Relaxed surfaces of Cu4TiS4 (I-42m)

Miller indices refer to the conventional cell with roughly a = 5.4 Å, c = 10.5 Å. A slab's termination, or an adsorbate's site, needn't be the most stable one. Unless it was free, the lattice is the bulk crystal's, which may come from another functional.

A (001) slab (12 Cu, 12 S and 3 Ti atoms), relaxed in r2SCAN+rVV10:
27
Lattice="5.3915 0 0 0 5.3915 0 0 0 30.2514" pbc="T T F"
S 3.998 1.394 8.507
S 1.394 3.998 8.507
Cu 0 0 9.612
Cu 2.696 0 9.831
Cu 0 2.696 9.831
Ti 2.696 2.696 9.822
S 1.393 1.393 11.215
S 3.999 3.999 11.215
Cu 0 0 12.396
Cu 2.696 2.696 12.626
S 4.074 1.318 13.805
S 1.318 4.074 13.805
Ti 0 0 15.126
Cu 2.696 0 15.126
Cu 0 2.696 15.126
S 1.318 1.318 16.446
S 4.074 4.074 16.446
Cu 2.696 2.696 17.625
Cu 0 0 17.855
S 3.999 1.393 19.036
S 1.393 3.999 19.036
Cu 2.696 0 20.421
Cu 0 2.696 20.421
Ti 2.696 2.696 20.43
Cu 0 0 20.64
S 1.394 1.394 21.744
S 3.998 3.998 21.744

A (001) slab (16 Cu, 16 S and 4 Ti atoms), relaxed in r2SCAN+rVV10 with the first 12 atoms held:
36
Lattice="5.3915 0 0 0 5.3915 0 0 0 35.4982" pbc="T T F"
Ti 0 0 15.126
Cu 2.696 0 15.126
Cu 0 2.696 15.126
S 1.32 1.32 16.446
S 4.072 4.072 16.446
Cu 2.696 2.696 17.655
Cu 0 0 17.844
S 4.015 1.376 19.053
S 1.376 4.015 19.053
Cu 2.696 0 20.372
Cu 0 2.696 20.372
Ti 2.696 2.696 20.372
S 3.998 1.394 8.507
S 1.394 3.998 8.507
Cu 0 0 9.612
Cu 2.696 0 9.831
Cu 0 2.696 9.831
Ti 2.696 2.696 9.822
S 1.393 1.393 11.215
S 3.999 3.999 11.215
Cu 0 0 12.396
Cu 2.696 2.696 12.626
S 4.074 1.318 13.805
S 1.318 4.074 13.805
S 1.378 1.378 21.693
S 4.013 4.013 21.693
Cu 0 0 22.872
Cu 2.696 2.696 23.102
S 4.088 1.303 24.283
S 1.303 4.088 24.283
Ti 0 0 25.676
Cu 2.696 0 25.668
Cu 0 2.696 25.668
Cu 2.696 2.696 25.887
S 1.302 1.302 26.991
S 4.09 4.09 26.991
